Relaxed surfaces of Ti4Mn2N (Fd-3m)

Miller indices refer to the conventional cell with roughly a = 11.3 Å. A slab's termination, or an adsorbate's site, needn't be the most stable one. Unless it was free, the lattice is the bulk crystal's, which may come from another functional.

A (111) slab (16 Mn, 8 N and 32 Ti atoms, net moment 19.7 μB), relaxed in r2SCAN with the first 21 atoms held:
56
Lattice="8.1254 0 0 -4.0627 7.0368 0 0 0 26.4281" pbc="T T F"
Ti 2.031 0.549 11.668
Ti -0.541 5.003 11.668
Ti 4.603 5.003 11.668
N 0 0 12.056
N 4.063 0 12.056
N -2.031 3.518 12.056
Ti 2.031 3.518 12.056
Ti -0.541 2.033 12.444
Ti 4.603 2.033 12.444
Ti 2.031 6.488 12.444
Mn 2.031 1.936 13.984
Mn 0.661 4.31 13.984
Mn 3.402 4.31 13.984
Ti -2.031 4.143 14.102
Ti -3.522 6.725 14.102
Ti -0.541 6.725 14.102
Mn 6.094 1.173 14.524
Ti 0 2.346 15.373
Ti 4.063 2.346 15.373
N -2.031 5.864 15.373
Ti 2.031 5.864 15.373
Mn -2.031 4.214 6.95
Mn -3.461 6.689 6.95
Mn -0.602 6.689 6.95
Ti -0.535 2.036 7.721
Ti 4.598 2.036 7.721
Mn 2.031 3.518 7.726
Ti 2.031 6.482 7.721
Ti 2.031 1.052 8.655
Ti -0.104 4.751 8.655
Ti 4.167 4.751 8.655
N 6.094 1.173 8.809
Mn -2.031 5.864 9.632
Mn 0.685 2.741 10.014
Mn 3.378 2.741 10.014
Mn 2.031 5.073 10.014
Ti 4.592 0.305 10.068
Ti 7.596 0.305 10.068
Ti 6.094 2.908 10.068
Mn 2.031 3.518 16.214
Ti 2.031 0.576 16.545
Ti -0.517 4.99 16.545
Ti 4.58 4.99 16.545
Mn 4.773 0.41 16.861
Mn 7.415 0.41 16.861
Mn 6.094 2.698 16.861
Ti 0.548 2.662 18.214
Ti 3.515 2.662 18.214
Ti 2.031 5.231 18.214
N 2.031 1.158 18.67
N -0.013 4.699 18.67
N 4.076 4.699 18.67
Ti 6.094 1.173 18.907
Ti -2.031 4.181 18.852
Ti -3.489 6.705 18.852
Ti -0.574 6.705 18.852

A (110) slab (24 Mn, 12 N and 48 Ti atoms, net moment 30.6 μB), relaxed in r2SCAN with the first 34 atoms held:
84
Lattice="8.1254 0 0 0 11.491 0 0 0 26.8881" pbc="T T F"
Mn 6.094 0.467 11.413
Mn 2.031 11.024 11.413
Ti 0.541 4.309 11.533
Ti 3.522 4.309 11.533
Ti 4.603 7.182 11.533
Ti 7.585 7.182 11.533
N 2.031 2.873 12.074
Ti 6.094 2.873 12.074
Ti 2.031 8.618 12.074
N 6.094 8.618 12.074
Ti 0.541 1.436 12.614
Ti 3.522 1.436 12.614
Ti 4.603 10.055 12.614
Ti 7.585 10.055 12.614
Mn 6.094 5.278 12.735
Mn 2.031 6.213 12.735
N 0 0 14.105
N 4.063 0 14.105
Ti 6.094 0.672 14.105
Mn 4.724 3.34 14.105
Mn 7.464 3.34 14.105
Ti 2.031 3.545 14.105
Ti 0 5.746 14.105
Ti 4.063 5.746 14.105
Ti 6.094 7.946 14.105
Mn 0.661 8.151 14.105
Mn 3.402 8.151 14.105
Ti 2.031 10.819 14.105
Mn 6.094 5.278 15.475
Mn 2.031 6.213 15.475
Ti 0.541 1.436 15.596
Ti 3.522 1.436 15.596
Ti 4.603 10.055 15.596
Ti 7.585 10.055 15.596
Mn 6.094 5.326 7.215
Ti 0.569 1.596 7.746
Ti 3.494 1.596 7.746
Ti 6.094 2.891 7.801
Ti 4.58 9.882 7.754
Ti 7.608 9.882 7.754
Ti 2.031 8.266 7.852
N 2.031 2.999 8.014
N 6.094 8.552 8.033
Mn 2.031 10.941 8.528
Mn 6.094 0.49 8.591
Ti 0.576 4.357 8.617
Ti 3.486 4.357 8.617
Ti 4.679 7.182 8.701
Ti 7.509 7.182 8.701
Mn 4.766 2.438 9.919
Mn 7.422 2.438 9.919
Mn 0.714 9.052 9.881
Mn 3.349 9.052 9.881
N 0.002 5.746 10.046
N 4.061 5.746 10.046
Ti 0.019 0.009 10.065
Ti 4.044 0.009 10.065
Ti 2.031 2.22 10.123
Ti 6.094 5.026 10.067
Ti 2.031 6.422 10.1
Ti 6.094 9.33 10.147
N 2.031 2.866 16.089
N 6.094 8.62 16.119
Ti 6.094 2.829 16.175
Ti 2.031 8.652 16.229
Ti 0.502 4.297 16.628
Ti 3.561 4.297 16.628
Ti 4.572 7.191 16.63
Ti 7.617 7.191 16.63
Mn 2.031 11.054 16.783
Mn 6.094 0.41 16.988
N 4.076 5.744 17.934
N 8.112 5.744 17.934
Ti 6.094 9.492 17.942
Ti 2.031 2.235 17.965
Ti 6.094 5.195 18.023
Ti 2.031 6.244 18.024
Ti 0.212 0.017 18.277
Ti 3.85 0.017 18.277
Mn 4.742 2.403 18.304
Mn 7.446 2.403 18.304
Mn 0.654 8.95 18.412
Mn 3.409 8.95 18.412
Mn 6.094 0.192 19.657

A (311) slab (24 Mn, 12 N and 48 Ti atoms, net moment 34.1 μB), relaxed in r2SCAN with the first 28 atoms held:
84
Lattice="8.1254 0 0 -4.0627 13.4744 0 0 0 24.2895" pbc="T T F"
Mn -2.031 9.615 10.815
Ti 0.541 0.736 10.876
Ti 3.522 0.736 10.876
Ti 2.031 12.536 10.932
Mn -0.661 3.476 11.097
Mn 4.724 3.476 11.097
Ti 2.031 3.388 11.281
N 2.031 5.512 11.54
Ti 6.094 5.512 11.54
N 0 12.249 11.54
N 4.063 12.249 11.54
Ti 2.031 7.636 11.798
Mn -0.661 7.549 11.983
Mn 4.724 7.549 11.983
Ti -2.031 11.963 12.148
Ti 0.541 10.289 12.204
Ti 3.522 10.289 12.204
Mn 6.094 1.41 12.265
Mn 2.031 1.011 13.111
Ti 0.541 5.389 13.07
Ti 3.522 5.389 13.07
Ti 0 2.45 13.272
Ti 4.063 2.45 13.272
Ti -2.031 9.187 13.272
N 2.031 9.187 13.272
Mn 6.094 3.889 13.434
Ti 0.541 12.985 13.475
Ti 3.522 12.985 13.475
Mn 6.094 2.015 7.189
Mn 0.636 9.492 7.492
Mn 3.426 9.492 7.492
Ti 2.031 5.166 7.735
Ti -0.426 6.743 7.651
Ti 4.488 6.743 7.651
Ti 2.031 11.801 7.688
N 0.005 4.84 8.098
N 4.057 4.84 8.098
Ti -2.031 9.676 8.1
N -2.031 11.66 8.331
Ti 2.031 0.161 8.467
Mn 4.704 0.222 8.518
Mn 7.484 0.222 8.518
Mn 2.031 7.451 8.619
Ti 0.507 2.956 8.82
Ti 3.555 2.956 8.82
Ti 6.094 4.596 8.764
Mn -2.031 7.167 9.591
N 2.031 1.836 9.748
Mn 2.031 10.184 9.733
Ti -0.494 11.513 9.653
Ti 4.557 11.513 9.653
Ti 6.094 1.82 9.762
Ti 0.093 8.58 9.821
Ti 3.97 8.58 9.821
Ti 0.529 5.641 10.111
Ti 3.534 5.641 10.111
Ti 6.094 6.457 14.339
Ti 0.519 8.133 14.305
Ti 3.544 8.133 14.305
Mn 2.031 3.488 14.511
Ti 2.031 10.688 14.671
Mn -0.627 10.752 14.757
Mn 4.69 10.752 14.757
N -0.009 6.178 14.944
N 4.072 6.178 14.944
Ti -2.031 12.838 14.981
N 2.031 12.803 14.979
Ti 6.094 1.485 15.22
Ti 2.031 5.926 15.488
Ti -0.51 4.243 15.612
Ti 4.573 4.243 15.612
Mn 0.685 1.466 15.664
Mn 3.378 1.466 15.664
Mn -2.031 8.745 15.884
N 6.094 3.192 16.087
Ti 0.548 12.535 16.323
Ti 3.515 12.535 16.323
Mn 2.031 8.093 16.644
Ti -0.427 6.891 16.756
Ti 4.49 6.891 16.756
Ti 0.425 9.747 16.911
Ti 3.638 9.747 16.911
Ti 2.031 3.635 16.955
Mn -2.031 11.156 17.041

A (331) slab (32 Mn, 16 N and 64 Ti atoms, net moment 41.4 μB), relaxed in r2SCAN with the first 51 atoms held:
112
Lattice="8.1254 0 0 4.0627 17.7088 0 0 0 26.8826" pbc="T T F"
Ti 6.094 11.838 11.347
Mn 2.031 5.733 11.378
Mn 10.157 17.546 11.409
N 2.031 2.33 11.501
Ti 6.094 2.33 11.501
N 4.063 11.185 11.501
N 8.125 11.185 11.501
Mn 6.094 4.823 11.593
Mn 6.094 16.636 11.624
Ti 10.157 10.531 11.655
Ti 6.094 7.734 12.314
Mn 3.402 7.933 12.267
Mn 8.786 7.933 12.267
Ti 0.541 1.056 12.357
Ti 3.522 1.056 12.357
Ti 3.522 12.925 12.622
Ti 8.666 12.925 12.622
Ti 4.063 5.592 12.819
Ti 8.125 5.592 12.819
Ti 6.094 14.447 12.819
N 10.157 14.447 12.819
Ti 8.666 15.969 13.016
Ti 11.647 15.969 13.016
Ti 2.031 3.45 13.324
Ti 4.603 10.128 13.281
Ti 7.585 10.128 13.281
Mn 4.724 3.251 13.371
Mn 7.464 3.251 13.371
Ti 6.094 0.654 13.983
Mn 2.031 6.362 14.046
Mn 6.094 12.257 14.014
N 0 0 14.137
N 4.063 0 14.137
Ti 2.031 8.854 14.137
N 6.094 8.854 14.137
Mn 10.157 11.347 14.229
Mn 6.094 5.452 14.26
Ti 6.094 17.055 14.291
Mn 4.724 14.458 14.904
Mn 7.464 14.458 14.904
Ti 4.603 7.58 14.993
Ti 7.585 7.58 14.993
Ti 10.157 14.259 14.95
Ti 0.541 1.74 15.259
Ti 3.522 1.74 15.259
N 2.031 3.262 15.455
Ti 6.094 3.262 15.455
Ti 4.063 12.117 15.455
Ti 8.125 12.117 15.455
Ti 3.522 4.784 15.652
Ti 8.666 4.784 15.652
Ti 6.094 1.593 7.357
Ti 0.545 0.187 7.61
Ti 3.517 0.187 7.61
N 2.031 1.59 7.587
Ti 3.484 3.016 8.003
Ti 8.704 3.016 8.003
Ti 3.539 14.663 8.334
Ti 8.649 14.663 8.334
Mn 10.157 16.973 8.599
Ti 6.094 13.124 8.799
Mn 6.094 15.905 8.832
N 4.059 4.747 8.917
N 8.129 4.747 8.917
N 10.157 13.412 8.896
Ti 2.031 5.309 8.967
Ti 6.094 4.052 9.134
Mn 4.769 1.448 9.482
Mn 7.419 1.448 9.482
Ti 2.031 1.228 9.807
Ti 3.446 12.232 9.845
Ti 8.742 12.232 9.845
Ti 4.609 6.408 10.081
Ti 7.579 6.408 10.081
Ti 2.031 8.13 10.061
N 6.094 7.959 10.165
Ti 4.061 16.793 10.192
Ti 8.127 16.793 10.192
Ti 4.669 9.442 10.485
Ti 7.519 9.442 10.485
Mn 4.768 14.36 10.583
Mn 7.42 14.36 10.583
Ti 3.549 3.612 10.768
Ti 8.639 3.612 10.768
Ti 10.157 14.665 10.773
Ti 6.094 10.058 15.751
Ti 8.654 16.688 15.866
Ti 11.659 16.688 15.866
Mn 3.41 9.725 16.191
Mn 8.778 9.725 16.191
Ti 2.031 7.012 16.535
N 4.074 6.483 16.584
N 8.114 6.483 16.584
Mn 6.094 1.092 16.738
N 10.157 15.428 16.715
Ti 6.094 5.965 16.789
Mn 2.031 0.209 16.906
Mn 6.094 12.853 16.872
Ti 6.094 15.459 16.861
Mn 10.157 11.991 17.128
Ti 2.031 2.927 17.426
Ti 3.542 14.234 17.432
Ti 8.646 14.234 17.432
Mn 4.737 3.38 17.738
Mn 7.451 3.38 17.738
Ti 4.035 0.92 18.088
Ti 8.153 0.92 18.088
Ti 10.157 16.613 18.359
Mn 4.693 16.279 18.969
Mn 7.495 16.279 18.969
Mn 6.094 1.481 19.621
Mn 2.031 1.155 19.765
